Relaxed structures: amorphous La50Zr50 oxynitride with 50% N

A learned potential made each cell by melting and quenching, and DFT then relaxed it at 0 K.

A cell of the glass, with its volume free (La20N28O28Zr20), relaxed in r2SCAN+rVV10:
96
Lattice="11.6734 0 0 0 11.6734 0 0 0 11.6734" pbc="T T T"
N 0.498 0.513 0.082
O 6.63 10.164 0.243
O 2.76 3.347 0.422
N 8.43 3.442 0.46
Zr 2.257 1.343 0.746
N 6.32 1.61 0.723
O 2.7 7.501 0.708
N 3.576 11.374 0.805
O 11.215 3.599 0.934
La 9.367 5.482 1.21
La 8.681 9.808 1.171
O 6.149 7.006 1.271
La 4.643 8.802 1.285
Zr 0.837 7.925 1.351
N 9.527 0.675 1.533
N 11.298 9.735 1.463
O 11.627 6.191 1.629
Zr 7.955 2.029 1.926
La 4.464 4.201 1.974
Zr 5.238 0.429 2.14
Zr 11.361 0.094 2.153
N 1.179 1.601 2.72
Zr 0.476 3.522 2.682
O 2.19 4.529 2.986
O 5.396 10.143 3.035
N 4.49 2.04 3.273
O 7.236 3.575 3.271
O 1.378 8.326 3.288
N 7.01 0.677 3.401
O 8.797 5.897 3.421
O 8.593 9.048 3.445
O 4.561 6.009 3.475
La 6.718 6.847 3.64
O 10.863 11.223 4.083
N 10.786 3.672 4.25
La 2.487 6.476 4.223
La 10.972 8.957 4.205
Zr 6.355 2.197 4.529
La 7.134 10.308 4.676
Zr 8.76 4.348 4.852
La 2.797 2.217 5.127
O 0.192 6.81 5.359
La 10.476 1.344 5.528
O 7.053 5.367 5.577
O 6.353 8.264 5.603
N 8.222 2.407 5.814
O 2.231 4.688 5.765
Zr 0.001 4.662 5.964
N 5.276 1.879 6.292
N 9.747 5.148 6.498
O 0.376 2.711 6.581
N 11.566 9.782 6.687
N 2.58 0.423 6.832
O 8.282 10.604 6.919
La 8.04 7.002 7.133
Zr 0.23 7.507 7.236
N 2.312 8.241 7.328
La 4.783 8.283 7.318
La 5.91 4.27 7.39
Zr 1.753 10.24 7.378
La 7.593 1.141 7.765
Zr 2.661 5.124 7.781
O 10.345 0.633 7.883
Zr 4.267 1.241 7.938
N 4.529 6.14 7.864
N 0.609 5.637 8
Zr 9.983 10.225 7.959
N 3.118 3.175 8.083
N 10.008 7.975 8.142
La 1.019 1.618 8.593
La 9.706 4.362 8.743
O 6.828 8.281 8.823
N 7.53 5.342 8.867
N 5.223 11.247 8.926
N 5.564 2.552 9.198
O 8.427 2.289 9.539
N 1.73 10.371 9.478
O 11.614 3.206 9.839
O 2.823 5.25 9.961
La 2.567 7.716 9.955
Zr 6.299 9.859 9.964
Zr 3.809 3.331 10.146
N 2.991 1.376 10.177
Zr 10.081 7.759 10.196
N 9.983 10.097 10.151
Zr 3.535 11.077 10.378
N 4.549 8.946 10.455
O 10.291 5.73 10.565
La 6.391 6.507 10.568
Zr 6.847 2.917 10.849
N 0.372 8.043 10.869
Zr 0.147 10.247 10.987
La 0.778 4.964 11.107
La 10.172 1.88 11.165
O 5.385 4.365 11.326
O 8.611 7.671 11.599

A cell of the glass, with its volume free (La20N28O28Zr20), relaxed in r2SCAN+rVV10:
96
Lattice="11.5954 0 0 0 11.5954 0 0 0 11.5954" pbc="T T T"
O 6.899 6.929 0.036
La 0.035 10.149 0.144
O 9.728 7.462 0.205
Zr 10.321 3.07 0.367
N 3.32 2.714 0.501
O 9.299 4.878 1.059
O 0.956 8.4 1.123
N 0.505 3.616 1.169
Zr 2.772 0.8 1.258
La 8.148 8.733 1.297
N 6.402 3.906 1.362
O 2.651 5.555 1.415
La 11.413 6.259 1.352
N 4.62 0.026 1.668
La 5.301 6.051 1.927
O 10.026 10.014 1.93
N 9.553 2.251 2.095
O 1.192 11.244 2.196
Zr 2.488 3.721 2.581
Zr 8.079 4.099 2.708
O 3.333 8.139 2.747
O 6.292 8.092 2.669
La 5.328 2.219 2.778
N 2.678 1.762 3.143
Zr 11.124 3.173 3.316
La 4.734 9.778 3.31
La 9.59 0.029 3.373
La 1.129 9.053 3.422
N 4.242 4.363 3.486
O 0.05 7.051 3.648
O 7.127 5.823 3.655
N 7.08 2.88 4.08
N 1.141 4.327 4.099
Zr 1.487 0.545 4.233
N 9.684 4.301 4.166
La 2.59 6.28 4.31
O 7.473 9.612 4.427
O 2.927 10.66 4.598
N 11.268 1.654 4.674
Zr 6.877 7.613 4.701
O 11.504 10.608 4.703
O 4.946 6.955 5.041
La 5.436 4.497 5.477
La 10.589 6.001 5.474
La 8.726 2.546 5.558
N 8.917 0.109 5.894
O 2.102 7.945 5.866
N 5.157 9.521 6.105
O 2.056 0.949 6.24
N 8.301 7.072 6.241
Zr 7.056 10.622 6.227
N 5.667 0.699 6.288
La 1.357 3.285 6.273
N 3.107 4.986 6.409
Zr 3.802 11.221 6.486
Zr 10.83 11.489 6.466
Zr 3.981 7.942 6.765
O 7.653 3.988 7.008
O 11.014 4.282 7.264
O 2.857 9.752 7.627
Zr 9.297 8.278 7.7
O 10.996 1.477 7.794
N 5.41 6.555 7.832
N 11.165 7.083 7.794
N 10.857 9.913 7.808
Zr 7.311 5.819 7.876
Zr 0.97 8.595 7.976
N 7.718 9.779 8.008
Zr 5.534 1.685 8.082
O 4.965 3.627 8.22
Zr 3.67 5.298 8.339
O 2.767 7.163 8.468
N 3.918 0.571 8.641
La 9.164 3.048 8.748
Zr 0.037 5.449 9.036
O 1.741 3.925 9.118
N 8.399 7.113 9.116
La 1.034 1.629 9.374
La 8.797 11.301 9.44
N 7.041 1.43 9.5
Zr 2.96 10.488 9.599
O 7.429 4.656 9.693
La 6.368 8.46 9.656
N 1.339 9.194 9.923
N 10.165 4.494 10.131
O 10.551 1.523 10.552
O 3.949 5.277 10.557
N 4.381 9.534 10.575
La 5.635 3.596 10.814
N 0.999 6.026 10.782
Zr 8.591 5.958 10.914
O 1.87 0.137 10.993
N 7.574 10.167 11.084
La 5.705 11.498 11.169
Zr 2.184 4.383 11.28
La 2.686 7.621 11.262

A cell of the glass, with its volume free (La20N28O28Zr20), relaxed in r2SCAN+rVV10:
96
Lattice="11.4802 0 0 0 11.4802 0 0 0 11.4802" pbc="T T T"
Zr 9.159 0.161 0.009
N 7.043 0.312 0.193
N 1.856 4.527 0.295
N 4.32 6.278 0.49
Zr 2.09 6.492 0.611
N 5.658 8.997 0.676
La 9.609 8.125 0.963
La 3.835 10.446 1.018
N 6.722 3.848 1.057
N 4.459 1.969 1.278
Zr 4.556 4.254 1.359
O 1.664 9.661 1.414
O 9.84 1.385 1.452
Zr 6.462 1.757 1.564
O 9.47 5.788 1.644
O 8.852 10.241 1.843
La 0.314 0.103 1.938
Zr 5.093 7.326 2.147
O 1.403 1.97 2.34
Zr 1.42 3.966 2.293
Zr 7.562 5.444 2.331
Zr 6.969 9.816 2.262
N 7.212 7.585 2.494
N 1.563 6.381 2.592
N 5.631 11.369 2.826
N 5.411 5.437 2.924
O 3.694 8.533 2.95
N 10.859 8.488 3.112
N 3.229 3.884 3.162
Zr 1.411 8.547 3.182
O 7.228 2.227 3.533
La 3.314 1.57 3.564
O 11.433 3.973 3.767
La 10.65 6.138 3.753
La 9.624 2.373 4.02
O 1.856 10.554 4.101
O 11.008 0.571 4.362
N 8.075 5.51 4.397
N 7.369 9.641 4.432
La 9.796 10.101 4.488
Zr 6.487 0.488 4.598
La 3.179 5.94 4.63
Zr 7.131 7.521 4.721
La 6.009 4.045 5.053
O 1.766 7.867 5.088
O 5.074 1.908 5.201
N 5.25 7.202 5.303
La 3.763 9.482 5.312
O 8.293 0.648 5.63
O 1.997 1.892 5.6
O 11.043 5.956 6.049
Zr 1.048 0.232 6.062
O 5.522 10.938 6.115
O 9.812 3.284 6.167
La 0.712 3.734 6.46
O 2.914 4.81 6.622
N 10.371 9.704 6.825
O 7.561 7.613 6.924
O 6.975 3.764 7.032
La 8.922 5.368 6.952
La 7.572 10.186 6.977
N 2.805 11.007 6.961
La 0.487 7.828 7.179
La 4.35 1.208 7.388
Zr 5.273 7.428 7.519
N 3.374 8.21 7.485
N 11.437 0.943 7.686
La 8.673 2.081 7.824
O 6.79 0.565 8.362
O 9.863 6.968 8.595
Zr 3.042 9.791 8.694
Zr 10.655 10.675 8.66
N 0.558 4.294 8.811
N 5.999 8.898 8.921
N 0.955 9.604 8.888
O 2.841 2.385 8.967
N 5.193 6.119 9.027
O 8.809 4.146 9.134
La 3.04 4.772 9.064
Zr 8.143 8 9.132
N 8.58 9.934 9.522
La 0.534 2.075 9.749
O 9.736 1.131 9.799
N 4.369 11.447 9.838
Zr 6.372 10.836 9.943
La 6.717 4.616 10.138
La 10.584 5.384 10.252
O 4.604 3.618 10.539
Zr 4.937 7.789 10.575
O 7.884 6.871 10.733
N 3.116 8.691 10.682
Zr 3.676 1.709 10.767
Zr 0.951 9.178 10.935
O 1.953 0.823 11.322
N 0.279 7.302 11.263
N 10.806 10.361 11.302

A cell of the glass, with its volume free (La20N28O28Zr20), relaxed in r2SCAN+rVV10:
96
Lattice="11.609 0 0 0 11.609 0 0 0 11.609" pbc="T T T"
Zr 1.574 4.831 0.179
O 5.357 9.277 0.236
N 4.866 2.275 0.251
O 8.438 3.509 0.263
O 2.535 8.776 0.454
Zr 4.726 4.285 0.72
O 11.011 4.569 0.88
La 2.288 1.392 1.214
O 0.987 6.58 1.226
O 7.428 10.401 1.316
O 3.773 11.195 1.251
O 11.461 0.766 1.478
O 5.72 6.273 1.491
La 7.072 1.905 1.559
La 8.684 5.412 1.584
O 9.768 7.592 1.628
O 2.852 3.81 1.654
La 0.183 8.821 1.727
La 3.494 7.432 2.207
Zr 5.442 10.564 2.274
N 5.836 3.803 2.485
Zr 8.406 9.036 2.516
N 5.547 0.782 3.216
N 10.041 10.014 3.233
Zr 10.47 0.567 3.262
La 0.283 5.22 3.278
Zr 6.308 5.643 3.394
N 8.583 1.32 3.461
N 4.507 9.295 3.491
O 10.982 2.79 3.634
N 7.494 7.44 3.564
O 1.409 7.582 3.633
O 2.387 1.245 3.791
La 4.188 2.746 3.819
N 8.403 4.862 3.945
N 7.218 10.133 4.075
N 4.776 6.572 4.334
O 2.165 4.351 4.388
Zr 9.105 3.092 4.669
Zr 6.035 8.507 4.741
Zr 6.943 0.603 4.781
La 3.392 11.033 5.062
N 10.853 0.216 5.341
N 11.159 6.078 5.326
Zr 9.166 10.124 5.33
La 0.88 2.379 5.467
Zr 3.377 5.545 5.457
Zr 0.761 7.782 5.542
O 7.369 2.48 5.728
La 8.966 6.527 5.651
N 5.216 0.692 6.136
N 1.909 9.476 6.141
N 4.575 4.134 6.25
N 10.636 8.942 6.308
N 10.219 3.242 6.407
O 7.723 8.56 6.385
O 4.779 9.121 6.442
N 8.123 11.37 6.582
Zr 0.343 10.754 6.714
O 1.81 0.643 6.751
N 2.23 6.684 6.778
Zr 5.613 2.505 7.032
O 1.618 3.514 7.634
Zr 3.162 8.408 7.553
La 6.25 10.438 7.612
La 9.337 1.504 7.705
La 11.428 4.912 7.757
O 9.59 6.443 8.449
La 9.472 8.818 8.414
O 7.078 2.45 8.579
N 11.008 11.133 8.563
N 4.282 2.497 8.687
La 3.542 4.83 8.738
La 2.145 1.606 8.885
N 4.033 7.23 9.131
N 2.241 9.329 9.247
O 10.061 3.279 9.403
O 7.464 9.329 9.513
La 8.016 4.412 9.665
N 5.166 11.262 9.868
N 1.069 5.824 9.953
Zr 0.604 10.331 10.018
Zr 5.602 1.738 10.082
O 5.715 4.685 10.38
Zr 2.321 7.437 10.436
N 1.95 0.055 10.834
La 5.812 7.079 10.805
O 7.438 0.841 10.947
La 10.55 6.651 10.898
N 11.227 8.791 10.914
Zr 6.82 10.531 10.942
O 1.293 2.918 11.014
Zr 3.552 10.371 10.998
O 8.094 6.313 11.059
La 10.588 2.464 11.504
N 3.412 5.912 11.561

A cell of the glass, with its volume free (La20N28O28Zr20), relaxed in r2SCAN+rVV10:
96
Lattice="11.654 0 0 0 11.654 0 0 0 11.654" pbc="T T T"
La 10.784 5.648 0.014
N 6.321 4.816 0.149
Zr 2.135 7.348 0.159
O 3.168 0.102 0.323
N 9.235 3.62 0.43
N 0.223 9.725 0.431
Zr 10.859 11.539 0.353
La 4.815 9.816 0.519
N 3.646 6.178 0.95
Zr 7.752 0.795 1.046
O 0.468 3.645 0.961
La 8.027 8.703 1.541
N 2.697 8.829 1.546
Zr 7.864 4.731 1.617
N 0.632 6.767 1.635
O 3.749 2.924 1.708
Zr 4.869 4.59 1.665
N 6.487 11.056 1.66
Zr 10.367 2.815 1.901
O 11.422 0.906 2.02
La 2.099 0.975 2.377
La 1.715 4.74 2.584
Zr 0.69 8.707 2.551
N 8.86 1.437 2.701
N 7.893 6.493 2.725
O 5.474 8.63 2.659
Zr 3.827 7.559 2.803
N 6.593 3.824 2.92
N 9.702 4.117 3.289
N 10.381 8.806 3.321
N 4.432 5.585 3.573
O 1.067 10.68 3.604
La 6.062 10.827 3.94
N 3.778 0.186 3.958
La 9.996 6.492 4.047
La 10.31 11.259 3.953
N 1.842 2.764 4.077
Zr 8.173 2.787 4.152
Zr 6.466 5.787 4.2
N 2.28 8.129 4.225
La 4.279 2.499 4.383
O 0.551 5.561 4.586
Zr 2.697 10.28 4.804
O 8.209 10.595 4.781
N 6.76 1.52 5.299
O 9.673 1.827 5.411
O 4.66 9.632 5.521
N 6.792 7.268 5.63
La 0.25 3.215 5.67
N 7.274 4.423 5.693
Zr 1.908 6.661 5.671
Zr 8.287 0.573 6.412
O 9.452 6.625 6.521
La 8.651 9.01 6.49
O 3.785 6.502 6.554
O 10.068 10.961 6.575
O 2.254 11.067 6.572
Zr 5.147 7.984 6.738
O 4.454 2.531 6.789
Zr 6.456 2.935 6.948
O 1.389 4.911 7.032
O 0.999 7.671 7.076
Zr 7.546 5.94 7.229
O 7.061 10.656 7.312
La 4.517 11.378 7.412
O 0.685 2.128 7.741
La 0.288 11.531 7.825
N 7.769 1.768 8.046
La 3.444 4.422 7.994
O 3.923 9.114 7.965
La 11.149 5.985 8.128
N 6.538 7.49 8.309
O 6.204 4.506 8.35
Zr 2.299 8.216 8.779
O 9.347 9.039 8.956
O 8.654 5.887 9.12
N 0.899 9.733 9.237
O 3.09 6.33 9.413
La 7.37 11.385 9.634
O 5.007 11.591 9.597
O 10.937 4.341 9.678
O 3.176 3.103 9.829
Zr 8.02 7.754 9.828
La 7.987 3.517 10.026
La 0.863 2.761 10.054
N 0.427 7.124 10.165
Zr 10.992 8.811 10.329
La 5.162 6.534 10.446
N 0.38 0.504 10.498
N 3.121 8.834 10.59
N 6.911 1.643 11.003
Zr 1.862 10.476 10.983
La 4.579 1.794 11.091
N 6.646 8.39 11.209
O 9.459 7.676 11.43
N 8.93 11.091 11.638

A cell of the glass, with its volume free (La20N28O28Zr20), relaxed in r2SCAN+rVV10:
96
Lattice="11.6649 0 0 0 11.6649 0 0 0 11.6649" pbc="T T T"
N 2.293 0.539 0.108
O 10.564 7.453 0.188
La 5.033 4.802 0.348
La 3.518 9.932 0.281
O 9.13 4.98 0.37
Zr 8.249 2.073 0.529
O 8.025 9.2 0.894
O 10.219 1.31 0.968
N 7.445 0.361 1.321
O 6.846 6.189 1.253
N 4.281 2.694 1.703
O 10.918 10.304 1.859
Zr 2.711 1.239 1.989
O 0.027 3.791 1.96
O 3.902 5.426 2.167
N 4.002 11.4 2.221
Zr 8.297 5.062 2.268
N 4.096 8.502 2.279
Zr 9.035 11.022 2.299
N 8.095 3.085 2.413
La 10.951 8.044 2.444
La 6.604 8.197 2.661
Zr 10.878 2.044 2.815
N 1.1 6.651 2.904
La 5.993 1.285 3.052
O 9.975 5.95 3.247
Zr 3.073 6.959 3.24
N 0.948 1.061 3.325
Zr 3.985 3.809 3.487
O 8.442 9.504 3.519
Zr 3.853 9.981 3.66
N 9.578 0.607 3.824
Zr 0.285 4.899 3.767
N 7.39 6.272 4.094
N 2.051 3.88 4.235
O 5.868 3.542 4.349
O 5.648 9.673 4.384
N 3.768 1.637 4.489
O 10.684 3.282 4.463
N 2.588 8.663 4.743
La 11.386 10.946 4.743
N 4.146 5.795 4.9
N 10.866 8.415 4.981
Zr 1.94 1.902 5.158
Zr 9.133 6.792 5.162
O 6.786 0.983 5.304
La 8.557 2.704 5.307
Zr 6.101 5.291 5.423
La 7.642 10.398 5.616
Zr 0.927 7.75 5.691
N 0.584 5.691 5.814
O 1.247 0.19 6.239
Zr 2.503 4.938 6.154
O 9.045 5.253 6.426
La 4.339 8.128 6.471
N 8.59 8.261 6.477
La 5.054 1.861 6.609
O 9.87 10.92 6.692
N 2.587 3.071 7.005
O 6 6.596 7.026
O 6.196 3.87 7.077
N 6.165 9.412 7.218
O 8.702 2.269 7.512
Zr 10.293 9.035 7.514
N 3.074 6.273 7.729
N 0.665 8.406 7.661
La 11.012 5.59 7.968
Zr 7.383 7.801 8.068
La 1.641 10.624 8.308
O 4.724 0.509 8.503
La 10.003 0.696 8.599
La 4.941 5.098 8.727
N 3.611 9.169 8.731
Zr 5.348 10.226 8.908
N 9.733 7.453 8.957
La 1.647 2.867 9.223
La 8.22 3.863 9.151
O 0.637 0.876 9.29
O 7.094 5.992 9.419
Zr 2.605 7.399 9.388
N 10.833 10.122 9.357
N 10.907 3.83 9.54
N 7.235 9.094 9.732
O 0.783 6.45 9.9
O 3.749 3.503 10.11
Zr 11.339 8.245 10.151
O 8.562 0.55 10.435
O 3.971 6.5 10.51
O 1.521 9.132 10.724
La 4.869 1.535 10.87
N 6.821 3.025 10.929
N 5.429 10.873 10.974
La 8.225 7.214 11.128
Zr 7.435 10.609 11.164
La 0.102 11.48 11.5
La 11.34 4.985 11.633
